Relaxed structures: Pm-3m PrCd(100) on Fm-3m TiN(100)

5 cells of PrCd(100) on 8 of TiN(100), with [02-1] along [001]; the film is strained by −1.7% and −1.7% in the plane and +3.1% along its normal. The learned potential PET-MAD placed the film on the substrate, for up to three pairs of terminations. DFT then relaxed up to 6 Å on each side of the interface, with the rest of the substrate held and the rest of the film rigid, and the same atoms of each slab alone.

The interface (15 Cd, 48 N, 15 Pr and 48 Ti atoms), relaxed in r2SCAN+rVV10:
126
Lattice="5.9858 5.9858 0 -5.9858 5.9858 0 0 0 38.4" pbc="T T F"
N -2.991 2.993 7.519
N 0.001 2.993 7.519
N -5.984 5.985 7.519
N -2.992 5.985 7.519
N 0.001 5.985 7.519
N 2.994 5.985 7.519
N -2.992 8.978 7.519
N 0.001 8.978 7.519
Ti -1.496 4.487 7.702
Ti 1.496 4.487 7.702
Ti -4.489 7.48 7.702
Ti -1.496 7.48 7.702
Ti 1.496 7.48 7.702
Ti 4.489 7.48 7.702
Ti -1.496 10.473 7.702
Ti 1.496 10.473 7.702
Ti -0.002 2.991 9.703
Ti 2.991 2.991 9.703
N -1.497 4.488 9.683
N 1.496 4.488 9.683
Ti -2.995 5.984 9.703
Ti -0.002 5.984 9.703
Ti 2.991 5.984 9.703
Ti 5.984 5.984 9.703
N -4.49 7.481 9.683
N -1.497 7.481 9.683
N 1.496 7.481 9.683
N 4.489 7.481 9.683
Ti -0.002 8.977 9.703
Ti 2.991 8.977 9.703
N -1.497 10.473 9.683
N 1.496 10.473 9.683
Ti 1.494 1.496 11.783
N -0.001 2.992 11.812
N 2.992 2.992 11.812
Ti -1.499 4.489 11.783
Ti 1.494 4.489 11.783
Ti 4.487 4.489 11.783
N -2.993 5.984 11.812
N -0.001 5.984 11.812
N 2.992 5.984 11.812
N 5.985 5.984 11.812
Ti -1.499 7.482 11.783
Ti 1.494 7.482 11.783
Ti 4.487 7.482 11.783
N -0.001 8.977 11.812
N 2.992 8.977 11.812
Ti 1.494 10.475 11.783
Ti -2.995 2.995 13.919
Ti -0.001 2.998 13.92
Ti 2.968 3.024 13.945
N -1.503 4.498 13.885
N 1.496 4.49 13.887
Ti -5.982 5.985 13.923
Ti -3.024 5.963 13.942
Ti 0.019 5.952 13.942
Ti 2.988 5.984 13.921
N -4.482 7.487 13.889
N -1.499 7.486 13.904
N 1.486 7.479 13.888
N 4.489 7.482 13.852
Ti 0.033 8.999 13.946
N -1.494 10.465 13.892
N 1.496 10.473 13.888
Ti 4.501 7.469 15.938
N 0.01 0.013 16.015
N -0.016 3.002 16.009
Ti -4.492 4.492 15.998
Ti -1.534 4.541 16.001
Ti 1.498 4.497 15.996
N 3.009 5.98 16.011
Ti 1.446 7.448 16.006
Ti -4.44 7.513 16.012
N 2.988 8.961 16.004
Ti -1.464 10.425 16.017
N 3.004 3.007 16.062
N -3.004 6.002 16.052
N -0.019 5.978 16.053
Ti -1.501 7.489 16.057
N 0.011 8.964 16.062
Ti 0.009 0.068 17.99
Ti -0.078 3.009 17.973
Ti 3.075 5.995 17.984
Ti 3.005 8.883 17.967
N -1.482 1.498 18.098
Ti 2.987 3.087 18.093
Ti -0.032 5.906 18.073
Ti -3.073 6.003 18.076
Ti 0.096 8.961 18.091
N 1.471 1.555 18.221
N -1.557 4.466 18.214
N 1.52 7.425 18.224
N -1.501 7.485 18.246
N -1.441 10.496 18.232
N -4.472 4.478 18.262
N 1.488 4.502 18.254
Pr 1.065 2.176 20.702
Pr -2.52 4.176 20.664
Pr 1.752 6.504 20.692
Pr -0.799 10.81 20.722
Pr -1.52 7.468 20.777
Cd 4.336 7.54 22.54
Cd 0.999 8.838 22.735
Cd 2.955 3.911 22.761
Cd -0.22 4.833 22.756
Cd -4.056 6.037 22.84
Pr -1.544 7.424 24.545
Pr -0.499 11.025 24.624
Pr 0.797 2.541 24.699
Pr -2.716 3.819 24.734
Pr 2.004 6.289 24.662
Cd 3.203 3.825 26.576
Cd -0.389 5.022 26.576
Cd -3.98 6.219 26.576
Cd 4.4 7.417 26.576
Cd 0.808 8.614 26.576
Pr 0.806 2.619 28.621
Pr -2.786 3.816 28.621
Pr 2.003 6.21 28.621
Pr -1.589 7.407 28.621
Pr -0.392 10.999 28.621
Cd 3.202 3.816 30.56
Cd -0.389 5.014 30.56
Cd -3.981 6.211 30.56
Cd 4.399 7.408 30.56
Cd 0.808 8.605 30.56

The strained slab of Pm-3m PrCd(100) alone (15 Cd and 15 Pr atoms), relaxed in r2SCAN+rVV10:
30
Lattice="5.9858 5.9858 0 -5.9858 5.9858 0 0 0 23.04" pbc="T T F"
Pr 0.835 2.672 6.836
Pr -2.751 3.867 6.84
Pr 2.034 6.263 6.827
Pr -1.564 7.459 6.832
Pr -0.357 11.048 6.828
Cd 3.233 3.872 8.628
Cd -0.356 5.071 8.631
Cd -3.956 6.263 8.631
Cd 4.428 7.45 8.628
Cd 0.833 8.652 8.625
Pr 0.835 2.671 10.586
Pr -2.755 3.866 10.584
Pr 2.034 6.263 10.59
Pr -1.56 7.459 10.588
Pr -0.36 11.048 10.589
Cd 3.231 3.869 12.543
Cd -0.361 5.066 12.543
Cd -3.953 6.263 12.543
Cd 4.428 7.46 12.543
Cd 0.836 8.657 12.543
Pr 0.833 2.662 14.588
Pr -2.758 3.859 14.588
Pr 2.03 6.254 14.588
Pr -1.561 7.451 14.588
Pr -0.364 11.042 14.588
Cd 3.23 3.86 16.527
Cd -0.361 5.057 16.527
Cd -3.953 6.254 16.527
Cd 4.427 7.451 16.527
Cd 0.836 8.648 16.527

The interface (15 Cd, 48 N, 15 Pr and 48 Ti atoms), relaxed in r2SCAN+rVV10:
126
Lattice="5.9858 5.9858 0 -5.9858 5.9858 0 0 0 38.4" pbc="T T F"
N -2.991 2.993 7.653
N 0.001 2.993 7.653
N -5.984 5.985 7.653
N -2.992 5.985 7.653
N 0.001 5.985 7.653
N 2.994 5.985 7.653
N -2.992 8.978 7.653
N 0.001 8.978 7.653
Ti -1.496 4.487 7.836
Ti 1.496 4.487 7.836
Ti -4.489 7.48 7.836
Ti -1.496 7.48 7.836
Ti 1.496 7.48 7.836
Ti 4.489 7.48 7.836
Ti -1.496 10.473 7.836
Ti 1.496 10.473 7.836
Ti -0.002 2.991 9.837
Ti 2.991 2.991 9.837
N -1.497 4.488 9.817
N 1.496 4.488 9.817
Ti -2.995 5.984 9.837
Ti -0.002 5.984 9.837
Ti 2.991 5.984 9.837
Ti 5.984 5.984 9.837
N -4.49 7.481 9.817
N -1.497 7.481 9.817
N 1.496 7.481 9.817
N 4.489 7.481 9.817
Ti -0.002 8.977 9.837
Ti 2.991 8.977 9.837
N -1.497 10.473 9.817
N 1.496 10.473 9.817
Ti 1.494 1.496 11.917
N -0.001 2.992 11.947
N 2.992 2.992 11.947
Ti -1.499 4.489 11.917
Ti 1.494 4.489 11.917
Ti 4.487 4.489 11.917
N -2.993 5.984 11.947
N -0.001 5.984 11.947
N 2.992 5.984 11.947
N 5.985 5.984 11.947
Ti -1.499 7.482 11.917
Ti 1.494 7.482 11.917
Ti 4.487 7.482 11.917
N -0.001 8.977 11.947
N 2.992 8.977 11.947
Ti 1.494 10.475 11.917
N 1.492 1.496 14.012
N -1.497 4.489 14.013
N 1.497 4.494 14.029
N 4.481 4.492 14.028
N -1.499 7.483 14.013
N 1.499 7.478 14.029
N 4.482 7.476 14.028
N 1.494 10.472 14.012
Ti -2.995 3.02 14.069
Ti -0.003 2.993 14.066
Ti -5.961 5.984 14.069
Ti -2.997 5.982 14.057
Ti -0.031 5.986 14.07
Ti 2.99 5.985 14.08
Ti -2.995 8.95 14.07
Ti 0 8.98 14.066
Ti 1.471 1.517 16.124
Ti -1.475 4.471 16.125
Ti -1.483 7.504 16.128
Ti 1.473 10.451 16.122
N -2.99 2.994 16.19
N -0.004 2.993 16.197
N 2.983 2.989 16.194
Ti 1.498 4.5 16.166
Ti 4.472 4.49 16.164
N -2.998 5.986 16.16
N -0.007 5.991 16.193
N 2.99 5.985 16.211
Ti 1.504 7.475 16.168
Ti 4.483 7.47 16.166
N -0.004 8.977 16.198
N -0.001 11.965 16.19
Ti 0 2.996 18.237
Ti -2.969 3.057 18.209
Ti -5.93 5.961 18.208
Ti -3.012 5.978 18.157
Ti -0.074 6.011 18.213
Ti 2.992 5.982 18.244
Ti -3.018 8.912 18.216
Ti 0.003 8.982 18.239
N -1.491 1.493 18.29
N 1.492 1.492 18.258
N -4.49 4.489 18.261
N -1.503 4.492 18.259
N 1.485 4.492 18.293
N -1.505 7.48 18.26
N 1.495 7.489 18.292
N -1.504 10.466 18.291
Cd -0.872 1.176 20.761
Cd 0.953 4.861 20.792
Cd 1.88 8.016 20.759
Cd -1.802 9.846 20.791
Cd -2.76 6.092 20.979
Pr 0.735 10.735 22.579
Pr 1.798 2.391 22.682
Pr -1.663 3.617 22.694
Pr -0.476 7.27 22.803
Pr 3.082 5.998 22.971
Cd -2.93 5.998 24.706
Cd -0.457 1.198 24.762
Cd 0.655 4.771 24.773
Cd 1.897 8.475 24.77
Cd -1.697 9.578 24.767
Pr 1.888 2.413 26.668
Pr -1.704 3.61 26.668
Pr 3.085 6.004 26.668
Pr -0.506 7.201 26.668
Pr 0.691 10.793 26.668
Cd -0.506 1.212 28.779
Cd 0.691 4.804 28.779
Cd -2.9 6.001 28.779
Cd 1.889 8.395 28.779
Cd -1.703 9.592 28.779
Pr 1.888 2.405 30.661
Pr -1.703 3.602 30.661
Pr 3.085 5.996 30.661
Pr -0.506 7.194 30.661
Pr 0.691 10.785 30.661

The strained slab of Pm-3m PrCd(100) alone (15 Cd and 15 Pr atoms), relaxed in r2SCAN+rVV10:
30
Lattice="5.9858 5.9858 0 -5.9858 5.9858 0 0 0 23.04" pbc="T T F"
Cd -0.541 1.216 6.639
Cd 0.657 4.807 6.639
Cd -2.935 6.005 6.639
Cd 1.854 8.399 6.639
Cd -1.738 9.596 6.639
Pr 1.853 2.413 8.561
Pr -1.738 3.61 8.561
Pr 3.051 6.005 8.561
Pr -0.541 7.202 8.561
Pr 0.656 10.793 8.561
Cd -0.541 1.217 10.602
Cd 0.656 4.808 10.602
Cd -2.935 6.005 10.602
Cd 1.853 8.4 10.602
Cd -1.738 9.597 10.602
Pr 1.853 2.414 12.535
Pr -1.738 3.611 12.535
Pr 3.05 6.006 12.535
Pr -0.541 7.203 12.535
Pr 0.656 10.794 12.535
Cd -0.541 1.214 14.646
Cd 0.656 4.805 14.646
Cd -2.935 6.002 14.646
Cd 1.854 8.397 14.646
Cd -1.738 9.594 14.646
Pr 1.853 2.406 16.529
Pr -1.738 3.604 16.529
Pr 3.05 5.998 16.529
Pr -0.541 7.195 16.529
Pr 0.656 10.787 16.529
